Relaxed structures: Pbcn W2C(101) on R-3m Pt3Te4(0001)

2 cells of W2C(101) on 6 of Pt3Te4(0001), with [10-1] along [10-10]; the film is strained by −1.1% and −1.2% in the plane and +1.1% along its normal. The learned potential PET-MAD placed the film on the substrate, for up to three pairs of terminations. DFT then relaxed up to 6 Å on each side of the interface, with the rest of the substrate held and the rest of the film rigid, and the same atoms of each slab alone.

The interface (28 C, 18 Pt, 24 Te and 56 W atoms), relaxed in r2SCAN+rVV10:
126
Lattice="0 6.923 0 -11.9909 0 0 0 0 36" pbc="T T F"
Te -8.005 2.303 6.556
Te -4.008 2.303 6.556
Te -0.011 2.303 6.556
Te -10.004 5.765 6.556
Te -6.007 5.765 6.556
Te -2.01 5.765 6.556
Pt -10.004 1.148 7.96
Pt -6.007 1.148 7.96
Pt -2.01 1.148 7.96
Pt -8.005 4.609 7.96
Pt -4.008 4.609 7.96
Pt -0.011 4.609 7.96
Te -10.004 3.458 9.347
Te -6.007 3.458 9.347
Te -2.01 3.458 9.347
Te -8.005 6.92 9.347
Te -4.008 6.92 9.347
Te -0.011 6.92 9.347
Te -3.989 2.304 11.985
Te -6.051 5.787 12.029
Te -0.057 2.344 12.069
Te -2.022 5.708 12.095
Te -10.013 5.843 12.097
Te -8.03 2.364 12.183
Pt -2.033 1.113 13.232
Pt -5.978 1.21 13.238
Pt -4.052 4.586 13.236
Pt -10.069 1.261 13.326
Pt -0.008 4.623 13.314
Pt -8.024 4.661 13.353
Pt -8.008 0.168 14.626
Pt -0.074 0.004 14.722
Pt -2.061 3.442 14.66
Pt -4.018 6.881 14.653
Pt -5.995 3.45 14.797
Pt -10.053 3.523 14.861
Te -6.116 5.863 15.81
Te -9.94 5.993 15.891
Te -3.863 2.14 15.994
Te -2.052 5.635 16.132
Te -0.424 2.111 16.169
Te -7.967 2.215 16.537
W -10.852 3.855 17.384
W -5.494 3.699 17.517
W -0.419 5.769 18.391
C -3.638 3.878 18.528
W -6.55 5.917 18.502
W -3.559 5.908 18.531
C -11.085 0.408 18.559
C -5.089 0.406 18.572
W -9.472 6 18.607
C -9.406 3.938 18.729
W -6.523 1.873 19.021
W -3.644 1.864 18.968
W -0.454 1.905 18.964
W -9.616 1.881 19.062
W -2.188 4.134 20.134
W -11.081 4.021 20.177
W -5.087 4.062 20.187
C -2.065 2.036 20.328
W -8.11 4.124 20.282
C -8.061 2.039 20.446
C -0.575 5.484 20.425
C -6.551 5.52 20.54
W -11.095 0.041 20.744
W -2.11 6.889 20.674
W -5.065 0.045 20.753
W -8.089 6.904 20.78
W -9.567 2.214 21.931
W -6.55 2.156 21.901
W -3.528 2.228 21.896
W -0.605 2.155 21.882
C -9.573 0.144 22.218
C -3.533 0.157 22.207
C -11.11 3.598 22.233
C -5.076 3.597 22.243
W -9.56 4.994 22.512
W -3.539 5.003 22.488
W -0.58 5.059 22.506
W -6.541 5.062 22.577
W -11.062 0.286 23.684
W -8.068 0.331 23.71
W -5.066 0.286 23.684
W -2.072 0.331 23.71
C -6.547 1.732 23.981
C -0.552 1.732 23.981
C -8.094 5.194 23.984
C -2.099 5.194 23.984
W -8.069 3.132 24.258
W -2.074 3.132 24.258
W -11.062 3.178 24.286
W -5.067 3.178 24.286
W -6.55 5.299 25.424
W -0.554 5.299 25.424
W -9.541 5.362 25.482
W -3.546 5.362 25.482
C -9.553 3.304 25.767
C -3.558 3.304 25.767
C -11.085 6.744 25.764
C -5.09 6.744 25.764
W -9.572 1.246 25.993
W -3.576 1.246 25.993
W -6.577 1.265 26.044
W -0.582 1.265 26.044
W -11.087 3.472 27.282
W -8.077 3.511 27.295
W -5.091 3.472 27.282
W -2.082 3.511 27.295
C -8.078 1.413 27.486
C -2.083 1.413 27.486
C -6.559 4.882 27.62
C -0.564 4.882 27.62
W -8.069 6.254 27.69
W -2.074 6.254 27.69
W -11.107 6.345 27.825
W -5.112 6.345 27.825
W -6.385 1.647 28.749
W -0.389 1.647 28.749
W -9.556 1.413 28.898
W -3.56 1.413 28.898
W -9.585 4.341 29.251
W -3.59 4.341 29.251
C -9.465 6.364 29.311
C -3.469 6.364 29.311
C -10.954 2.878 29.463
C -4.959 2.878 29.463

The strained slab of Pbcn W2C(101) alone (28 C and 56 W atoms), relaxed in r2SCAN+rVV10:
84
Lattice="0 6.923 0 -11.9909 0 0 0 0 25.6" pbc="T T F"
W -11.441 3.827 6.875
W -5.445 3.827 6.875
C -11.057 0.471 7.561
C -5.062 0.471 7.561
C -9.591 3.861 7.697
C -3.595 3.861 7.697
W -6.546 5.984 7.716
W -0.551 5.984 7.716
W -9.552 5.969 7.836
W -3.556 5.969 7.836
W -9.682 1.852 8.333
W -6.427 1.881 8.349
W -3.686 1.852 8.333
W -0.431 1.88 8.349
W -8.189 4.118 9.326
W -2.194 4.118 9.326
W -11.125 4.064 9.391
W -5.13 4.064 9.391
C -8.083 2.047 9.667
C -2.087 2.047 9.667
C -6.617 5.517 9.703
C -0.622 5.517 9.703
W -8.168 6.887 9.94
W -2.172 6.887 9.941
W -11.121 0.057 10.003
W -5.126 0.057 10.003
W -6.613 2.17 11.14
W -0.618 2.17 11.14
W -9.578 2.209 11.168
W -3.582 2.209 11.168
C -9.586 0.142 11.454
C -3.591 0.142 11.454
C -11.119 3.601 11.478
C -5.124 3.601 11.478
W -9.554 4.99 11.733
W -3.558 4.99 11.733
W -6.598 5.057 11.762
W -0.603 5.057 11.762
W -11.09 0.288 12.924
W -5.094 0.288 12.924
W -8.096 0.334 12.95
W -2.1 0.334 12.95
C -6.575 1.734 13.221
C -0.579 1.734 13.221
C -8.122 5.196 13.224
C -2.127 5.196 13.224
W -8.097 3.134 13.498
W -2.101 3.134 13.498
W -11.09 3.18 13.526
W -5.094 3.18 13.526
W -6.578 5.301 14.664
W -0.582 5.301 14.664
W -9.569 5.364 14.722
W -3.573 5.364 14.722
C -9.581 3.306 15.008
C -3.585 3.306 15.008
C -11.113 6.746 15.004
C -5.118 6.746 15.004
W -9.6 1.248 15.233
W -3.604 1.248 15.233
W -6.605 1.267 15.284
W -0.61 1.267 15.284
W -11.114 3.474 16.522
W -8.105 3.514 16.535
W -5.119 3.474 16.522
W -2.109 3.514 16.535
C -8.106 1.416 16.726
C -2.111 1.416 16.726
C -6.587 4.884 16.86
C -0.591 4.884 16.86
W -8.097 6.256 16.93
W -2.101 6.256 16.93
W -11.135 6.347 17.065
W -5.139 6.347 17.065
W -6.413 1.65 17.989
W -0.417 1.65 17.989
W -9.583 1.415 18.138
W -3.588 1.415 18.138
W -9.613 4.344 18.491
W -3.618 4.344 18.491
C -9.492 6.366 18.551
C -3.497 6.366 18.551
C -10.982 2.881 18.703
C -4.987 2.881 18.703

The interface (28 C, 18 Pt, 24 Te and 56 W atoms), relaxed in r2SCAN+rVV10:
126
Lattice="0 6.923 0 -11.9909 0 0 0 0 35.84" pbc="T T F"
Te -11.989 2.305 6.529
Te -7.992 2.305 6.529
Te -3.995 2.305 6.529
Te -9.991 5.767 6.529
Te -5.994 5.767 6.529
Te -1.997 5.767 6.529
Pt -9.99 1.151 7.732
Pt -5.993 1.151 7.732
Pt -1.996 1.151 7.732
Pt -11.989 4.613 7.732
Pt -7.992 4.613 7.732
Pt -3.995 4.613 7.732
Pt -9.989 3.46 9.205
Pt -5.992 3.46 9.205
Pt -1.995 3.46 9.205
Pt -11.987 6.922 9.205
Pt -7.99 6.922 9.205
Pt -3.993 6.922 9.205
Te -11.986 2.308 10.434
Te -7.989 2.308 10.434
Te -3.992 2.308 10.434
Te -9.988 5.77 10.434
Te -5.991 5.77 10.434
Te -1.994 5.77 10.434
Te -10.046 1.239 12.915
Te -7.95 4.595 12.934
Te 0.001 4.618 12.933
Te -6.022 1.075 12.969
Te -2.042 1.354 13.146
Te -4.025 4.556 13.15
Pt -0.008 0.074 14.297
Pt -8.04 6.87 14.312
Pt -6.087 3.376 14.427
Pt -10.03 3.456 14.385
Pt -4.061 6.907 14.434
Pt -1.928 3.598 14.597
Te -10.094 5.81 15.643
Te -1.943 5.97 15.748
Te -7.932 2.09 15.827
Te -6.072 5.571 16.005
Te -4.526 2.002 16.072
Te 0 2.218 16.302
W -2.934 3.75 17.198
W -9.567 3.598 17.337
W -4.461 5.657 18.252
W -10.614 5.832 18.322
C -9.125 0.3 18.412
C -3.16 0.312 18.396
C -7.687 3.765 18.364
W -7.605 5.788 18.4
W -1.523 5.908 18.437
C -1.468 3.842 18.531
W -10.568 1.767 18.846
W -7.697 1.767 18.818
W -4.518 1.814 18.826
W -1.678 1.778 18.891
W -3.128 3.919 20.006
W -9.139 3.96 20.016
W -6.237 4.031 19.989
W -0.17 4.019 20.101
C -6.126 1.936 20.188
C -0.122 1.938 20.271
C -4.621 5.38 20.276
C -10.608 5.42 20.363
W -6.15 6.789 20.529
W -0.153 6.805 20.603
W -9.116 6.857 20.59
W -3.153 6.861 20.579
W -10.605 2.047 21.737
W -7.59 2.12 21.739
W -4.652 2.054 21.721
W -1.617 2.11 21.768
C -7.587 0.048 22.047
C -1.631 0.04 22.051
C -9.134 3.49 22.073
C -3.163 3.491 22.067
W -7.593 4.893 22.326
W -1.621 4.889 22.346
W -4.625 4.951 22.349
W -10.598 4.956 22.405
W -9.118 0.179 23.52
W -6.124 0.225 23.546
W -3.123 0.179 23.52
W -0.129 0.225 23.546
C -10.599 1.625 23.817
C -4.603 1.625 23.817
C -6.151 5.087 23.819
C -0.155 5.087 23.819
W -6.125 3.025 24.093
W -0.13 3.025 24.093
W -9.118 3.071 24.122
W -3.123 3.071 24.122
W -10.602 5.192 25.26
W -4.606 5.192 25.26
W -7.597 5.255 25.318
W -1.602 5.255 25.318
C -7.609 3.197 25.603
C -1.614 3.197 25.603
C -9.142 6.637 25.599
C -3.146 6.637 25.599
W -7.628 1.139 25.828
W -1.633 1.139 25.828
W -10.629 1.158 25.88
W -4.634 1.158 25.88
W -9.143 3.365 27.118
W -6.133 3.405 27.13
W -3.147 3.365 27.118
W -0.138 3.405 27.13
C -6.135 1.307 27.322
C -0.139 1.307 27.322
C -10.611 4.775 27.456
C -4.615 4.775 27.456
W -6.125 6.147 27.525
W -0.13 6.147 27.525
W -9.164 6.238 27.661
W -3.168 6.238 27.661
W -10.437 1.54 28.584
W -4.441 1.54 28.584
W -7.612 1.306 28.734
W -1.616 1.306 28.734
W -7.642 4.235 29.087
W -1.646 4.235 29.087
C -7.521 6.257 29.146
C -1.525 6.257 29.146
C -9.011 2.772 29.299
C -3.015 2.772 29.299

The interface (28 C, 18 Pt, 24 Te and 56 W atoms), relaxed in r2SCAN+rVV10:
126
Lattice="0 6.923 0 -11.9909 0 0 0 0 35.84" pbc="T T F"
Te -8.005 2.303 6.574
Te -4.008 2.303 6.574
Te -0.011 2.303 6.574
Te -10.004 5.765 6.574
Te -6.007 5.765 6.574
Te -2.01 5.765 6.574
Pt -10.004 1.148 7.978
Pt -6.007 1.148 7.978
Pt -2.01 1.148 7.978
Pt -8.005 4.609 7.978
Pt -4.008 4.609 7.978
Pt -0.011 4.609 7.978
Te -10.004 3.458 9.364
Te -6.007 3.458 9.364
Te -2.01 3.458 9.364
Te -8.005 6.92 9.364
Te -4.008 6.92 9.364
Te -0.011 6.92 9.364
Te -11.925 2.326 12.04
Te -8.005 2.296 11.994
Te -5.975 5.742 12.005
Te -3.973 2.284 12.101
Te -1.96 5.78 12.099
Te -9.96 5.764 12.171
Pt -6.01 1.13 13.235
Pt -9.955 1.147 13.344
Pt -1.934 1.196 13.297
Pt -7.922 4.576 13.285
Pt -3.984 4.623 13.274
Pt -11.978 4.624 13.352
Pt -3.977 0.034 14.639
Pt -5.955 3.443 14.764
Pt -9.921 3.508 14.759
Pt -2.005 3.56 14.818
Pt -7.965 6.815 14.756
Pt -11.948 6.914 14.805
Te -7.954 2.191 15.842
Te -11.96 2.347 15.817
Te -5.867 5.779 15.908
Te -3.959 2.257 15.982
Te -2.068 5.917 16.012
Te -9.947 5.679 16.401
W -5.609 2.923 18.192
W -8.647 3.106 18.24
W -2.57 3.075 18.159
C -5.62 0.953 18.308
C -7.103 4.413 18.28
C -1.026 4.389 18.325
C -11.545 0.9 18.384
W -11.576 2.88 18.405
W -11.633 5.878 18.749
W -5.69 5.89 18.678
W -8.55 5.837 18.825
W -2.526 5.791 18.771
W -1.2 1.027 19.771
W -7.188 1.066 19.779
W -4.177 1.138 19.863
W -10.15 1.139 19.967
C -2.62 2.543 20.138
C -4.146 5.984 20.087
C -8.595 2.557 20.197
C -10.139 5.992 20.161
W -4.173 3.929 20.371
W -10.122 3.949 20.499
W -7.116 4.015 20.457
W -1.138 4.003 20.483
W -8.61 6.133 21.616
W -2.635 6.115 21.606
W -5.574 6.19 21.633
W -11.599 6.182 21.661
C -7.126 0.656 21.864
C -1.162 0.655 21.862
C -11.603 4.109 21.935
C -5.59 4.12 21.917
W -11.597 2.03 22.214
W -5.587 2.04 22.194
W -8.583 2.113 22.243
W -2.607 2.111 22.196
W -10.11 4.303 23.404
W -7.108 4.257 23.378
W -4.114 4.303 23.404
W -1.113 4.257 23.378
C -10.136 2.242 23.677
C -4.14 2.242 23.677
C -8.588 5.703 23.675
C -2.593 5.703 23.675
W -10.111 0.18 23.951
W -7.108 0.226 23.98
W -4.115 0.18 23.951
W -1.113 0.226 23.98
W -8.604 2.353 25.136
W -2.609 2.353 25.136
W -11.593 2.418 25.182
W -5.597 2.418 25.182
C -11.592 0.346 25.418
C -5.597 0.346 25.418
C -7.135 3.791 25.483
C -1.14 3.791 25.483
W -11.603 5.201 25.702
W -8.599 5.246 25.742
W -5.608 5.201 25.702
W -2.604 5.246 25.742
W -10.145 0.518 26.947
W -7.084 0.452 26.919
W -4.15 0.518 26.947
W -1.089 0.452 26.919
C -8.578 1.914 27.192
C -2.582 1.914 27.192
C -10.127 5.379 27.207
C -4.132 5.379 27.207
W -10.112 3.335 27.452
W -4.116 3.335 27.452
W -7.136 3.397 27.589
W -1.14 3.397 27.589
W -8.461 5.626 28.482
W -2.466 5.626 28.482
W -11.691 5.459 28.594
W -5.695 5.459 28.594
W -11.485 1.481 29.045
W -5.489 1.481 29.045
W -8.634 1.295 29.103
W -2.638 1.295 29.103
C -11.553 3.481 29.05
C -5.558 3.481 29.05
C -6.999 0.024 29.268
C -1.004 0.024 29.268

The strained slab of Pbcn W2C(101) alone (28 C and 56 W atoms), relaxed in r2SCAN+rVV10:
84
Lattice="0 6.923 0 -11.9909 0 0 0 0 25.6" pbc="T T F"
C -6.956 4.457 7.12
C -0.96 4.457 7.12
C -11.508 0.948 7.397
C -5.512 0.948 7.397
W -8.599 3.221 7.404
W -2.603 3.221 7.404
W -11.515 2.958 7.488
W -5.519 2.958 7.488
W -11.643 5.92 7.869
W -5.648 5.92 7.869
W -8.394 5.782 8.026
W -2.398 5.782 8.026
W -7.126 1.093 8.907
W -1.131 1.093 8.906
W -10.094 1.127 9.001
W -4.099 1.127 9.001
C -8.561 2.566 9.299
C -2.565 2.566 9.299
C -10.085 5.998 9.256
C -4.089 5.998 9.256
W -7.065 4.04 9.536
W -1.07 4.04 9.537
W -10.127 3.945 9.558
W -4.131 3.945 9.558
W -8.581 6.166 10.737
W -2.585 6.166 10.737
W -11.556 6.194 10.755
W -5.56 6.194 10.755
C -7.095 0.681 10.989
C -1.099 0.681 10.988
C -11.565 4.125 11.054
C -5.569 4.125 11.054
W -11.553 2.048 11.339
W -5.558 2.048 11.339
W -8.554 2.131 11.344
W -2.559 2.131 11.344
W -10.072 4.318 12.529
W -7.071 4.272 12.503
W -4.077 4.318 12.529
W -1.075 4.272 12.503
C -10.099 2.258 12.802
C -4.103 2.258 12.802
C -8.551 5.719 12.8
C -2.556 5.719 12.8
W -10.073 0.196 13.076
W -7.071 0.241 13.105
W -4.078 0.196 13.076
W -1.076 0.241 13.105
W -11.555 2.434 14.307
W -8.567 2.368 14.261
W -5.56 2.434 14.307
W -2.572 2.368 14.261
C -11.555 0.361 14.543
C -5.56 0.361 14.543
C -7.098 3.806 14.607
C -1.103 3.806 14.607
W -11.566 5.216 14.827
W -5.571 5.216 14.827
W -8.562 5.261 14.867
W -2.567 5.261 14.867
W -7.047 0.467 16.044
W -1.052 0.467 16.044
W -10.108 0.533 16.072
W -4.113 0.533 16.072
C -8.541 1.93 16.317
C -2.545 1.93 16.317
C -10.09 5.394 16.332
C -4.095 5.394 16.332
W -10.075 3.351 16.577
W -4.079 3.351 16.577
W -7.098 3.412 16.714
W -1.103 3.412 16.714
W -8.424 5.641 17.607
W -2.429 5.641 17.607
W -11.653 5.474 17.719
W -5.658 5.474 17.719
W -8.597 1.31 18.228
W -2.601 1.31 18.228
W -11.447 1.496 18.17
W -5.452 1.496 18.17
C -11.516 3.496 18.175
C -5.521 3.496 18.175
C -6.962 0.04 18.393
C -0.967 0.04 18.393
